Relaxed structures from a DFT study of O at the Σ3 (111)[1-10] symmetric tilt grain boundary in fcc Cu

They can include metastable forms and reference structures, such as a clean host or a free molecule. Learned potentials proposed many of the starting structures, and made any amorphous part.

A periodic cell (144 Cu and 1 O atoms), relaxed in r2SCAN with the first 12 atoms held:
145
Lattice="7.5851 -4.3793 0 7.5851 4.3793 0 0 0 24.7719" pbc="T T T"
Cu 5.057 -2.19 0
Cu 7.585 -2.19 0
Cu 10.113 -2.19 0
Cu 1.264 0 0
Cu 3.793 0 0
Cu 6.321 0 0
Cu 8.849 0 0
Cu 11.378 0 0
Cu 13.906 0 0
Cu 5.057 2.19 0
Cu 7.585 2.19 0
Cu 10.113 2.19 0
Cu 6.315 -2.916 2.06
Cu 8.843 -2.916 2.059
Cu 2.523 -0.727 2.06
Cu 5.05 -0.726 2.061
Cu 7.579 -0.727 2.06
Cu 10.109 -0.727 2.06
Cu 12.637 -0.726 2.062
Cu 3.788 1.463 2.06
Cu 6.315 1.463 2.06
Cu 8.844 1.462 2.062
Cu 11.372 1.463 2.06
Cu 7.58 3.652 2.06
Cu 7.574 -3.644 4.113
Cu 3.78 -1.454 4.116
Cu 6.307 -1.452 4.115
Cu 8.839 -1.453 4.112
Cu 11.37 -1.452 4.115
Cu 2.518 0.736 4.112
Cu 5.046 0.737 4.116
Cu 7.572 0.735 4.116
Cu 10.104 0.735 4.116
Cu 12.631 0.738 4.116
Cu 6.312 2.925 4.116
Cu 8.839 2.922 4.115
Cu 5.037 -2.177 6.174
Cu 7.566 -2.179 6.165
Cu 10.101 -2.179 6.164
Cu 1.248 0.005 6.165
Cu 3.775 0.01 6.171
Cu 6.299 0.011 6.174
Cu 8.833 0.008 6.171
Cu 11.367 0.011 6.175
Cu 13.891 0.01 6.171
Cu 5.045 2.202 6.175
Cu 7.57 2.193 6.175
Cu 10.097 2.193 6.175
Cu 6.286 -2.898 8.22
Cu 8.829 -2.908 8.204
Cu 2.507 -0.735 8.222
Cu 5.03 -0.715 8.239
Cu 7.549 -0.711 8.22
Cu 10.108 -0.711 8.221
Cu 12.628 -0.715 8.24
Cu 3.786 1.481 8.222
Cu 6.3 1.471 8.237
Cu 8.829 1.464 8.24
Cu 11.357 1.471 8.237
Cu 7.566 3.645 8.221
Cu 7.463 -3.691 10.212
Cu 8.824 -1.333 10.212
Cu 2.603 0.686 10.218
Cu 3.774 -1.46 10.312
Cu 6.277 -1.435 10.306
Cu 11.375 -1.435 10.309
Cu 5.047 0.746 10.312
Cu 12.604 0.748 10.312
Cu 7.551 0.753 10.312
Cu 10.1 0.754 10.312
Cu 6.294 2.919 10.313
Cu 8.826 2.909 10.308
O 8.825 -2.905 11.415
Cu 5.003 -2.167 12.397
Cu 3.781 0.007 12.405
Cu 6.275 0.035 12.397
Cu 8.824 0.03 12.401
Cu 11.372 0.035 12.396
Cu 13.867 0.007 12.402
Cu 5.059 2.21 12.397
Cu 7.552 2.176 12.396
Cu 10.096 2.177 12.396
Cu 7.428 -2.099 12.516
Cu 10.219 -2.102 12.521
Cu 1.24 -0.135 12.521
Cu 7.559 -3.64 14.512
Cu 3.755 -1.445 14.473
Cu 6.271 -1.431 14.508
Cu 8.828 -1.443 14.512
Cu 11.387 -1.432 14.507
Cu 2.514 0.738 14.514
Cu 7.558 0.725 14.473
Cu 10.098 0.724 14.473
Cu 5.025 0.755 14.473
Cu 12.633 0.755 14.474
Cu 6.318 2.935 14.473
Cu 8.83 2.898 14.507
Cu 5.031 -0.715 16.538
Cu 12.636 -0.714 16.538
Cu 6.304 1.468 16.527
Cu 8.833 1.456 16.538
Cu 11.361 1.47 16.527
Cu 6.303 -2.906 16.554
Cu 8.834 -2.911 16.558
Cu 2.51 -0.725 16.555
Cu 7.564 -0.722 16.554
Cu 10.103 -0.721 16.553
Cu 3.779 1.473 16.555
Cu 7.572 3.654 16.553
Cu 5.04 -2.181 18.598
Cu 7.572 -2.182 18.609
Cu 10.102 -2.182 18.609
Cu 1.252 0.006 18.609
Cu 3.78 0.007 18.602
Cu 6.304 0.01 18.598
Cu 8.837 0.006 18.603
Cu 11.368 0.01 18.598
Cu 13.894 0.007 18.603
Cu 5.048 2.199 18.598
Cu 7.571 2.192 18.598
Cu 10.101 2.192 18.598
Cu 7.574 -3.644 20.66
Cu 3.78 -1.455 20.657
Cu 6.309 -1.453 20.656
Cu 8.839 -1.453 20.66
Cu 11.37 -1.452 20.656
Cu 2.52 0.735 20.66
Cu 5.046 0.738 20.657
Cu 7.574 0.734 20.657
Cu 10.104 0.734 20.657
Cu 12.632 0.737 20.657
Cu 6.313 2.925 20.657
Cu 8.838 2.922 20.656
Cu 6.315 -2.915 22.712
Cu 8.844 -2.916 22.712
Cu 2.522 -0.727 22.713
Cu 5.05 -0.726 22.711
Cu 7.578 -0.726 22.712
Cu 10.109 -0.727 22.713
Cu 12.637 -0.726 22.711
Cu 3.787 1.464 22.714
Cu 6.316 1.464 22.712
Cu 8.844 1.462 22.712
Cu 11.372 1.463 22.713
Cu 7.58 3.652 22.713

A periodic cell (144 Cu and 1 O atoms), relaxed in r2SCAN with the first 12 atoms held:
145
Lattice="7.5851 -4.3793 0 7.5851 4.3793 0 0 0 24.7719" pbc="T T T"
Cu 5.057 -2.19 0
Cu 7.585 -2.19 0
Cu 10.113 -2.19 0
Cu 1.264 0 0
Cu 3.793 0 0
Cu 6.321 0 0
Cu 8.849 0 0
Cu 11.378 0 0
Cu 13.906 0 0
Cu 5.057 2.19 0
Cu 7.585 2.19 0
Cu 10.113 2.19 0
Cu 6.313 -2.917 2.06
Cu 8.844 -2.918 2.058
Cu 2.523 -0.729 2.058
Cu 5.051 -0.728 2.06
Cu 7.578 -0.73 2.06
Cu 10.109 -0.73 2.061
Cu 12.637 -0.727 2.061
Cu 3.79 1.462 2.06
Cu 6.317 1.46 2.06
Cu 8.845 1.457 2.06
Cu 11.371 1.46 2.06
Cu 7.58 3.65 2.058
Cu 7.571 -3.645 4.108
Cu 3.78 -1.457 4.114
Cu 6.303 -1.455 4.116
Cu 8.838 -1.458 4.114
Cu 11.373 -1.455 4.117
Cu 2.52 0.734 4.108
Cu 5.051 0.736 4.117
Cu 7.575 0.726 4.117
Cu 10.101 0.726 4.117
Cu 12.625 0.737 4.116
Cu 6.31 2.923 4.114
Cu 8.838 2.918 4.108
Cu 1.248 0.004 6.147
Cu 5.033 -2.182 6.184
Cu 7.551 -2.177 6.161
Cu 10.114 -2.178 6.162
Cu 3.791 0.014 6.163
Cu 6.304 0.003 6.18
Cu 8.833 -0.005 6.183
Cu 11.361 0.004 6.18
Cu 13.873 0.015 6.161
Cu 5.048 2.197 6.184
Cu 7.57 2.174 6.162
Cu 10.096 2.174 6.162
Cu 8.828 -2.786 8.151
Cu 2.624 -0.793 8.157
Cu 7.452 3.589 8.152
Cu 6.283 -2.905 8.251
Cu 5.058 -0.726 8.258
Cu 7.555 -0.711 8.259
Cu 10.106 -0.711 8.259
Cu 12.604 -0.725 8.259
Cu 6.294 1.445 8.259
Cu 8.831 1.44 8.253
Cu 11.369 1.445 8.258
Cu 3.794 1.474 8.253
O 1.245 0.003 9.305
Cu 3.792 -1.468 10.348
Cu 6.291 -1.439 10.341
Cu 8.83 -1.437 10.345
Cu 11.37 -1.439 10.341
Cu 5.06 0.731 10.341
Cu 7.556 0.713 10.341
Cu 10.106 0.714 10.341
Cu 12.601 0.733 10.341
Cu 6.284 2.911 10.345
Cu 7.448 -3.58 10.441
Cu 2.628 0.797 10.446
Cu 8.832 2.787 10.445
Cu 5.041 -2.189 12.421
Cu 7.564 -2.167 12.439
Cu 10.091 -2.168 12.44
Cu 3.788 -0.008 12.442
Cu 6.299 0.003 12.426
Cu 8.828 0.01 12.421
Cu 11.356 0.004 12.426
Cu 13.868 -0.007 12.44
Cu 5.029 2.189 12.421
Cu 7.547 2.184 12.439
Cu 10.109 2.184 12.441
Cu 1.243 0.003 12.452
Cu 7.566 -3.647 14.492
Cu 3.779 -1.461 14.495
Cu 6.301 -1.459 14.492
Cu 8.834 -1.459 14.494
Cu 11.366 -1.458 14.492
Cu 2.517 0.732 14.492
Cu 5.045 0.733 14.493
Cu 7.57 0.725 14.492
Cu 10.098 0.725 14.493
Cu 12.624 0.733 14.492
Cu 6.305 2.919 14.494
Cu 8.834 2.915 14.491
Cu 6.31 -2.921 16.546
Cu 8.839 -2.922 16.546
Cu 2.517 -0.732 16.546
Cu 5.046 -0.731 16.547
Cu 7.573 -0.733 16.547
Cu 10.103 -0.732 16.548
Cu 12.631 -0.73 16.547
Cu 3.782 1.459 16.547
Cu 6.311 1.458 16.548
Cu 8.838 1.458 16.547
Cu 11.366 1.458 16.547
Cu 7.575 3.648 16.546
Cu 5.048 -2.191 18.602
Cu 7.576 -2.191 18.602
Cu 10.103 -2.191 18.602
Cu 1.255 -0.002 18.603
Cu 3.783 -0.002 18.603
Cu 6.311 -0.001 18.602
Cu 8.839 0 18.601
Cu 11.368 -0.001 18.603
Cu 13.897 -0.001 18.602
Cu 5.046 2.189 18.601
Cu 7.575 2.19 18.603
Cu 10.104 2.188 18.603
Cu 7.577 -3.649 20.657
Cu 3.785 -1.461 20.659
Cu 6.314 -1.459 20.658
Cu 8.841 -1.459 20.657
Cu 11.369 -1.46 20.658
Cu 2.521 0.73 20.659
Cu 5.049 0.73 20.658
Cu 7.577 0.731 20.658
Cu 10.105 0.729 20.658
Cu 12.634 0.729 20.658
Cu 6.312 2.919 20.657
Cu 8.842 2.919 20.659
Cu 6.316 -2.919 22.712
Cu 8.845 -2.919 22.712
Cu 2.525 -0.73 22.713
Cu 5.053 -0.729 22.712
Cu 7.581 -0.729 22.712
Cu 10.109 -0.73 22.712
Cu 12.637 -0.73 22.712
Cu 3.789 1.46 22.712
Cu 6.317 1.46 22.712
Cu 8.845 1.459 22.713
Cu 11.373 1.459 22.713
Cu 7.58 3.65 22.712

A periodic cell (144 Cu and 1 O atoms), relaxed in r2SCAN with the first 12 atoms held:
145
Lattice="7.5851 -4.3793 0 7.5851 4.3793 0 0 0 24.7719" pbc="T T T"
Cu 5.057 -2.19 0
Cu 7.585 -2.19 0
Cu 10.113 -2.19 0
Cu 1.264 0 0
Cu 3.793 0 0
Cu 6.321 0 0
Cu 8.849 0 0
Cu 11.378 0 0
Cu 13.906 0 0
Cu 5.057 2.19 0
Cu 7.585 2.19 0
Cu 10.113 2.19 0
Cu 6.314 -2.919 2.063
Cu 8.843 -2.919 2.062
Cu 2.522 -0.729 2.062
Cu 5.051 -0.73 2.062
Cu 7.579 -0.729 2.063
Cu 10.107 -0.728 2.062
Cu 12.636 -0.73 2.063
Cu 3.786 1.46 2.062
Cu 6.314 1.46 2.063
Cu 8.843 1.46 2.063
Cu 11.371 1.46 2.063
Cu 7.578 3.649 2.063
Cu 7.575 -3.649 4.119
Cu 3.781 -1.457 4.12
Cu 6.311 -1.46 4.122
Cu 8.839 -1.46 4.119
Cu 11.366 -1.46 4.119
Cu 2.517 0.731 4.122
Cu 5.044 0.73 4.12
Cu 7.574 0.731 4.12
Cu 10.102 0.732 4.123
Cu 12.631 0.73 4.12
Cu 6.308 2.919 4.123
Cu 8.838 2.921 4.119
Cu 5.041 -2.187 6.174
Cu 7.575 -2.192 6.181
Cu 10.098 -2.191 6.184
Cu 1.25 0.001 6.184
Cu 3.775 0.002 6.184
Cu 6.304 0.001 6.175
Cu 8.834 -0.001 6.175
Cu 11.362 -0.001 6.175
Cu 13.893 0.001 6.176
Cu 5.036 2.187 6.182
Cu 7.571 2.192 6.175
Cu 10.098 2.197 6.181
Cu 6.297 -2.913 8.228
Cu 5.035 -0.728 8.236
Cu 7.559 -0.727 8.228
Cu 10.091 -0.727 8.237
Cu 12.625 -0.727 8.229
Cu 6.303 1.466 8.229
Cu 8.83 1.458 8.229
Cu 11.355 1.457 8.229
Cu 7.563 3.652 8.237
Cu 8.83 -2.919 8.258
Cu 2.506 -0.725 8.257
Cu 3.768 1.461 8.257
Cu 7.529 -3.641 10.288
Cu 3.779 -1.485 10.287
Cu 6.296 -1.457 10.299
Cu 8.804 -1.432 10.288
Cu 11.37 -1.432 10.288
Cu 2.501 0.734 10.315
Cu 5.061 0.737 10.287
Cu 7.559 0.732 10.279
Cu 10.088 0.734 10.301
Cu 12.617 0.734 10.278
Cu 6.294 2.922 10.301
Cu 8.811 2.895 10.288
Cu 5.117 -2.252 12.387
Cu 7.571 -2.193 12.386
Cu 10.087 -1.795 12.387
Cu 0.899 -0.193 12.387
Cu 4.093 -0.185 12.385
Cu 6.395 -0.039 12.387
Cu 13.77 -0.035 12.386
Cu 8.801 0.117 12.387
Cu 11.366 0.121 12.387
O 2.493 0.738 12.393
Cu 7.464 2.121 12.387
Cu 5.014 2.187 12.387
Cu 10.084 2.21 12.387
Cu 7.529 -3.642 14.486
Cu 3.781 -1.484 14.484
Cu 6.297 -1.458 14.473
Cu 8.805 -1.432 14.486
Cu 11.371 -1.432 14.486
Cu 2.505 0.732 14.462
Cu 5.062 0.736 14.484
Cu 7.559 0.732 14.495
Cu 10.088 0.734 14.473
Cu 12.617 0.734 14.494
Cu 6.295 2.922 14.473
Cu 8.813 2.894 14.486
Cu 6.296 -2.913 16.545
Cu 8.83 -2.919 16.516
Cu 2.508 -0.726 16.516
Cu 5.036 -0.729 16.536
Cu 7.558 -0.728 16.545
Cu 10.092 -0.728 16.536
Cu 12.626 -0.727 16.544
Cu 3.769 1.46 16.516
Cu 6.303 1.465 16.544
Cu 8.83 1.457 16.544
Cu 11.355 1.457 16.543
Cu 7.564 3.651 16.536
Cu 5.039 -2.187 18.598
Cu 7.575 -2.192 18.592
Cu 10.099 -2.192 18.589
Cu 1.252 0.001 18.589
Cu 3.776 0.001 18.589
Cu 6.303 0.001 18.598
Cu 8.834 -0.002 18.598
Cu 11.361 -0.001 18.597
Cu 13.893 0.001 18.598
Cu 5.036 2.187 18.591
Cu 7.57 2.192 18.598
Cu 10.098 2.196 18.591
Cu 6.311 -1.46 20.65
Cu 7.575 -3.649 20.653
Cu 3.781 -1.458 20.654
Cu 8.839 -1.461 20.653
Cu 11.365 -1.46 20.653
Cu 2.517 0.73 20.651
Cu 5.044 0.73 20.654
Cu 7.573 0.731 20.653
Cu 10.101 0.732 20.65
Cu 12.63 0.73 20.652
Cu 6.308 2.919 20.65
Cu 8.837 2.921 20.653
Cu 6.314 -2.919 22.709
Cu 8.843 -2.919 22.709
Cu 2.521 -0.729 22.711
Cu 5.051 -0.73 22.71
Cu 7.578 -0.729 22.709
Cu 10.107 -0.728 22.709
Cu 12.635 -0.729 22.709
Cu 3.785 1.461 22.711
Cu 6.314 1.461 22.71
Cu 8.842 1.46 22.709
Cu 11.37 1.46 22.71
Cu 7.577 3.649 22.709

A periodic cell (143 Cu and 1 O atoms), relaxed in r2SCAN with the first 12 atoms held:
144
Lattice="7.5851 -4.3793 0 7.5851 4.3793 0 0 0 24.7719" pbc="T T T"
Cu 5.057 -2.19 0
Cu 7.585 -2.19 0
Cu 10.113 -2.19 0
Cu 1.264 0 0
Cu 3.793 0 0
Cu 6.321 0 0
Cu 8.849 0 0
Cu 11.378 0 0
Cu 13.906 0 0
Cu 5.057 2.19 0
Cu 7.585 2.19 0
Cu 10.113 2.19 0
Cu 6.315 -2.917 2.067
Cu 8.843 -2.917 2.066
Cu 2.523 -0.729 2.067
Cu 5.05 -0.727 2.067
Cu 7.579 -0.727 2.067
Cu 10.109 -0.728 2.067
Cu 12.637 -0.727 2.067
Cu 3.787 1.462 2.067
Cu 6.316 1.462 2.067
Cu 8.844 1.461 2.068
Cu 11.371 1.462 2.067
Cu 7.579 3.651 2.068
Cu 7.574 -3.646 4.127
Cu 3.783 -1.457 4.13
Cu 6.308 -1.455 4.128
Cu 8.839 -1.456 4.128
Cu 11.369 -1.456 4.128
Cu 2.518 0.733 4.127
Cu 5.047 0.733 4.13
Cu 7.574 0.734 4.13
Cu 10.103 0.733 4.13
Cu 12.63 0.734 4.129
Cu 6.309 2.922 4.13
Cu 8.839 2.922 4.128
Cu 5.043 -2.185 6.195
Cu 7.569 -2.184 6.188
Cu 10.1 -2.183 6.187
Cu 1.248 0.005 6.19
Cu 3.777 0.005 6.19
Cu 6.305 0.005 6.192
Cu 8.834 0.006 6.192
Cu 11.364 0.006 6.192
Cu 13.891 0.005 6.19
Cu 5.04 2.193 6.196
Cu 7.569 2.196 6.193
Cu 10.099 2.196 6.192
Cu 8.83 -2.904 8.247
Cu 6.301 -2.913 8.258
Cu 2.508 -0.724 8.257
Cu 5.035 -0.725 8.254
Cu 7.56 -0.719 8.252
Cu 10.098 -0.719 8.252
Cu 12.624 -0.724 8.254
Cu 3.771 1.466 8.259
Cu 6.3 1.465 8.254
Cu 8.83 1.47 8.252
Cu 11.359 1.466 8.255
Cu 7.564 3.654 8.256
Cu 7.53 -3.651 10.286
Cu 3.768 -1.461 10.325
Cu 6.296 -1.441 10.314
Cu 8.825 -1.396 10.289
Cu 11.356 -1.44 10.316
Cu 2.536 0.728 10.293
Cu 5.027 0.736 10.319
Cu 7.556 0.748 10.325
Cu 10.096 0.749 10.325
Cu 12.625 0.737 10.32
Cu 6.299 2.918 10.325
Cu 8.826 2.908 10.325
O 8.818 -3.517 11.793
Cu 5.018 -2.183 12.39
Cu 7.519 -2.156 12.424
Cu 10.125 -2.159 12.424
Cu 3.78 -0.003 12.404
Cu 6.294 0.002 12.392
Cu 8.824 0.027 12.391
Cu 11.352 0.003 12.392
Cu 13.867 -0.003 12.401
Cu 5.042 2.196 12.389
Cu 7.566 2.209 12.394
Cu 10.081 2.212 12.394
Cu 8.828 2.947 14.432
Cu 7.564 -3.647 14.473
Cu 3.758 -1.447 14.453
Cu 6.298 -1.444 14.466
Cu 8.827 -1.442 14.475
Cu 11.356 -1.445 14.464
Cu 2.508 0.733 14.474
Cu 5.024 0.745 14.459
Cu 7.563 0.748 14.457
Cu 10.092 0.748 14.457
Cu 12.632 0.747 14.459
Cu 6.311 2.932 14.453
Cu 6.303 -2.904 16.528
Cu 8.832 -2.906 16.519
Cu 2.508 -0.722 16.514
Cu 5.037 -0.721 16.518
Cu 7.565 -0.713 16.526
Cu 10.097 -0.713 16.525
Cu 12.625 -0.72 16.518
Cu 3.775 1.476 16.528
Cu 6.297 1.468 16.515
Cu 8.831 1.471 16.516
Cu 11.365 1.47 16.515
Cu 7.57 3.657 16.514
Cu 5.043 -2.181 18.585
Cu 7.573 -2.18 18.584
Cu 10.099 -2.179 18.584
Cu 1.251 0.009 18.579
Cu 3.778 0.007 18.578
Cu 6.305 0.009 18.586
Cu 8.835 0.01 18.585
Cu 11.366 0.01 18.585
Cu 13.894 0.008 18.579
Cu 5.043 2.198 18.584
Cu 7.57 2.198 18.576
Cu 10.101 2.198 18.575
Cu 7.575 -3.644 20.643
Cu 3.781 -1.453 20.643
Cu 6.311 -1.453 20.645
Cu 8.839 -1.452 20.646
Cu 11.367 -1.453 20.645
Cu 2.519 0.736 20.643
Cu 5.045 0.737 20.645
Cu 7.575 0.738 20.644
Cu 10.103 0.737 20.644
Cu 12.633 0.737 20.645
Cu 6.311 2.926 20.642
Cu 8.839 2.925 20.641
Cu 6.316 -2.916 22.706
Cu 8.843 -2.916 22.705
Cu 2.522 -0.727 22.706
Cu 5.05 -0.726 22.706
Cu 7.579 -0.726 22.706
Cu 10.108 -0.726 22.706
Cu 12.637 -0.726 22.705
Cu 3.786 1.464 22.707
Cu 6.315 1.464 22.705
Cu 8.843 1.464 22.706
Cu 11.372 1.463 22.706
Cu 7.58 3.653 22.705

A periodic cell (144 Cu and 1 O atoms), relaxed in r2SCAN with the first 12 atoms held:
145
Lattice="7.5851 -4.3793 0 7.5851 4.3793 0 0 0 24.7719" pbc="T T T"
Cu 5.057 -2.19 0
Cu 7.585 -2.19 0
Cu 10.113 -2.19 0
Cu 1.264 0 0
Cu 3.793 0 0
Cu 6.321 0 0
Cu 8.849 0 0
Cu 11.378 0 0
Cu 13.906 0 0
Cu 5.057 2.19 0
Cu 7.585 2.19 0
Cu 10.113 2.19 0
Cu 6.314 -2.915 2.059
Cu 8.844 -2.917 2.056
Cu 2.523 -0.727 2.055
Cu 5.05 -0.726 2.058
Cu 7.579 -0.727 2.059
Cu 10.109 -0.728 2.059
Cu 12.637 -0.726 2.059
Cu 3.788 1.464 2.06
Cu 6.317 1.462 2.059
Cu 8.844 1.461 2.06
Cu 11.371 1.463 2.058
Cu 7.58 3.653 2.056
Cu 7.574 -3.643 4.106
Cu 3.779 -1.452 4.107
Cu 6.307 -1.452 4.113
Cu 8.839 -1.458 4.109
Cu 11.371 -1.451 4.114
Cu 2.518 0.736 4.107
Cu 5.05 0.737 4.114
Cu 7.574 0.731 4.115
Cu 10.104 0.732 4.114
Cu 12.628 0.738 4.112
Cu 6.314 2.927 4.109
Cu 8.839 2.925 4.107
Cu 5.022 -2.169 6.163
Cu 7.562 -2.18 6.158
Cu 10.105 -2.181 6.158
Cu 1.248 0.01 6.161
Cu 3.779 0.015 6.158
Cu 6.305 0.009 6.186
Cu 8.834 -0.011 6.166
Cu 11.362 0.009 6.185
Cu 13.887 0.016 6.158
Cu 5.059 2.209 6.166
Cu 7.574 2.193 6.158
Cu 10.094 2.194 6.158
Cu 6.249 -2.878 8.181
Cu 8.83 -2.898 8.197
Cu 2.517 -0.723 8.197
Cu 5.02 -0.699 8.242
Cu 7.556 -0.743 8.243
Cu 10.103 -0.743 8.243
Cu 12.638 -0.698 8.242
Cu 8.83 1.416 8.186
Cu 3.821 1.498 8.186
Cu 6.327 1.475 8.243
Cu 11.332 1.476 8.241
Cu 7.557 3.655 8.197
Cu 7.34 -3.509 10.189
Cu 2.725 0.866 10.203
Cu 8.829 2.682 10.203
Cu 8.828 -1.451 10.311
Cu 3.769 -1.447 10.312
Cu 6.252 -1.408 10.318
Cu 11.403 -1.41 10.319
Cu 7.554 0.683 10.32
Cu 10.102 0.683 10.319
Cu 5.092 0.763 10.319
Cu 12.562 0.763 10.317
Cu 6.302 2.933 10.311
O 1.234 0.019 10.9
Cu 5.017 -2.168 12.399
Cu 7.535 -2.161 12.421
Cu 10.12 -2.161 12.422
Cu 3.8 0.025 12.423
Cu 6.299 0.011 12.41
Cu 8.827 -0.009 12.398
Cu 11.356 0.012 12.41
Cu 13.855 0.027 12.421
Cu 5.051 2.212 12.398
Cu 7.562 2.168 12.422
Cu 10.094 2.168 12.423
Cu 1.247 0.007 12.742
Cu 8.831 -1.472 14.472
Cu 3.756 -1.44 14.472
Cu 6.283 -1.446 14.485
Cu 11.379 -1.445 14.484
Cu 7.572 0.719 14.485
Cu 10.091 0.719 14.484
Cu 5.054 0.753 14.484
Cu 12.609 0.754 14.485
Cu 6.321 2.939 14.472
Cu 7.526 -3.617 14.562
Cu 2.551 0.761 14.563
Cu 8.832 2.882 14.564
Cu 5.034 -0.717 16.539
Cu 7.57 -0.736 16.539
Cu 10.102 -0.734 16.538
Cu 12.638 -0.716 16.539
Cu 6.318 1.47 16.538
Cu 11.354 1.471 16.539
Cu 6.291 -2.904 16.569
Cu 8.837 -2.911 16.576
Cu 2.519 -0.726 16.576
Cu 8.836 1.445 16.567
Cu 3.797 1.477 16.567
Cu 7.57 3.653 16.576
Cu 5.037 -2.18 18.605
Cu 7.57 -2.184 18.613
Cu 10.107 -2.183 18.613
Cu 1.254 0.005 18.621
Cu 3.785 0.008 18.613
Cu 6.309 0.005 18.593
Cu 8.838 -0.005 18.606
Cu 11.366 0.005 18.594
Cu 13.893 0.008 18.613
Cu 5.054 2.2 18.606
Cu 7.574 2.19 18.613
Cu 10.101 2.191 18.613
Cu 7.575 -3.644 20.666
Cu 3.781 -1.454 20.664
Cu 6.309 -1.454 20.659
Cu 8.841 -1.457 20.664
Cu 11.37 -1.453 20.659
Cu 2.521 0.735 20.667
Cu 5.05 0.736 20.66
Cu 7.575 0.731 20.659
Cu 10.104 0.731 20.66
Cu 12.63 0.735 20.659
Cu 6.313 2.924 20.664
Cu 8.84 2.922 20.667
Cu 6.314 -2.916 22.713
Cu 8.843 -2.917 22.716
Cu 2.524 -0.728 22.717
Cu 5.051 -0.726 22.714
Cu 7.579 -0.728 22.714
Cu 10.109 -0.728 22.715
Cu 12.636 -0.727 22.714
Cu 3.789 1.464 22.714
Cu 6.317 1.462 22.714
Cu 8.844 1.46 22.714
Cu 11.371 1.462 22.714
Cu 7.579 3.652 22.716

A periodic cell (143 Cu and 1 O atoms), relaxed in r2SCAN with the first 12 atoms held:
144
Lattice="7.5851 -4.3793 0 7.5851 4.3793 0 0 0 24.7719" pbc="T T T"
Cu 5.057 -2.19 0
Cu 7.585 -2.19 0
Cu 10.113 -2.19 0
Cu 1.264 0 0
Cu 3.793 0 0
Cu 6.321 0 0
Cu 8.849 0 0
Cu 11.378 0 0
Cu 13.906 0 0
Cu 5.057 2.19 0
Cu 7.585 2.19 0
Cu 10.113 2.19 0
Cu 6.314 -2.916 2.066
Cu 8.844 -2.916 2.067
Cu 2.524 -0.727 2.067
Cu 5.053 -0.728 2.069
Cu 7.579 -0.727 2.067
Cu 10.108 -0.726 2.07
Cu 12.635 -0.727 2.068
Cu 3.788 1.462 2.068
Cu 6.315 1.463 2.068
Cu 8.844 1.461 2.066
Cu 11.373 1.462 2.068
Cu 7.579 3.652 2.066
Cu 7.574 -3.643 4.125
Cu 3.783 -1.453 4.129
Cu 6.312 -1.456 4.133
Cu 8.839 -1.454 4.129
Cu 11.365 -1.454 4.132
Cu 2.518 0.736 4.13
Cu 5.045 0.733 4.131
Cu 7.575 0.734 4.128
Cu 10.103 0.739 4.134
Cu 12.63 0.737 4.128
Cu 6.309 2.925 4.129
Cu 8.839 2.924 4.126
Cu 5.041 -2.178 6.191
Cu 7.571 -2.183 6.199
Cu 10.098 -2.179 6.198
Cu 1.241 0.005 6.188
Cu 3.776 0.01 6.198
Cu 6.307 0.007 6.193
Cu 8.835 0.008 6.191
Cu 11.361 0.012 6.193
Cu 13.882 0.011 6.186
Cu 5.038 2.197 6.19
Cu 7.566 2.192 6.186
Cu 10.096 2.203 6.199
Cu 8.826 -2.884 8.234
Cu 2.528 -0.733 8.241
Cu 7.514 3.631 8.22
Cu 6.293 -2.915 8.251
Cu 5.046 -0.715 8.265
Cu 7.573 -0.727 8.258
Cu 10.102 -0.714 8.265
Cu 12.607 -0.719 8.263
Cu 3.791 1.48 8.265
Cu 6.294 1.457 8.264
Cu 8.82 1.466 8.252
Cu 11.356 1.481 8.259
O 1.805 0.345 9.777
Cu 7.52 -3.629 10.34
Cu 3.784 -1.452 10.337
Cu 11.347 -1.462 10.33
Cu 6.299 -1.439 10.323
Cu 8.833 -1.439 10.335
Cu 5.016 0.737 10.332
Cu 7.57 0.744 10.323
Cu 10.099 0.735 10.322
Cu 12.627 0.745 10.323
Cu 6.279 2.918 10.32
Cu 8.816 2.892 10.34
Cu 5.027 -2.176 12.391
Cu 7.564 -2.171 12.397
Cu 10.093 -2.185 12.383
Cu 1.247 0.014 12.408
Cu 3.766 0.015 12.384
Cu 6.286 0.011 12.391
Cu 8.823 0.006 12.392
Cu 11.349 0.002 12.39
Cu 13.879 0.013 12.392
Cu 5.023 2.195 12.388
Cu 7.56 2.198 12.391
Cu 10.097 2.2 12.397
Cu 2.511 0.739 14.445
Cu 7.564 -3.639 14.454
Cu 6.297 -1.451 14.461
Cu 8.831 -1.454 14.459
Cu 11.36 -1.452 14.46
Cu 3.772 -1.45 14.457
Cu 5.038 0.741 14.46
Cu 7.563 0.734 14.454
Cu 10.092 0.734 14.461
Cu 12.618 0.739 14.454
Cu 6.301 2.928 14.453
Cu 8.83 2.924 14.454
Cu 6.308 -2.915 16.518
Cu 8.836 -2.916 16.515
Cu 2.513 -0.723 16.515
Cu 5.041 -0.724 16.518
Cu 7.57 -0.726 16.519
Cu 10.1 -0.725 16.519
Cu 12.627 -0.723 16.518
Cu 3.775 1.464 16.516
Cu 6.306 1.465 16.518
Cu 8.832 1.467 16.518
Cu 11.363 1.467 16.518
Cu 7.57 3.655 16.514
Cu 5.046 -2.185 18.579
Cu 7.574 -2.186 18.58
Cu 10.1 -2.185 18.581
Cu 1.251 0.005 18.58
Cu 3.78 0.004 18.581
Cu 6.308 0.005 18.58
Cu 8.837 0.007 18.579
Cu 11.364 0.005 18.58
Cu 13.895 0.004 18.58
Cu 5.042 2.195 18.578
Cu 7.571 2.196 18.581
Cu 10.101 2.196 18.581
Cu 7.574 -3.645 20.643
Cu 3.784 -1.456 20.644
Cu 6.311 -1.455 20.643
Cu 8.839 -1.455 20.643
Cu 11.367 -1.455 20.643
Cu 2.517 0.733 20.644
Cu 5.046 0.735 20.643
Cu 7.575 0.736 20.642
Cu 10.104 0.734 20.644
Cu 12.632 0.733 20.643
Cu 6.31 2.924 20.644
Cu 8.839 2.924 20.644
Cu 6.315 -2.916 22.705
Cu 8.843 -2.916 22.704
Cu 2.524 -0.727 22.706
Cu 5.052 -0.727 22.706
Cu 7.58 -0.726 22.704
Cu 10.108 -0.727 22.705
Cu 12.636 -0.728 22.705
Cu 3.787 1.462 22.705
Cu 6.316 1.464 22.705
Cu 8.844 1.462 22.706
Cu 11.372 1.461 22.706
Cu 7.579 3.652 22.704
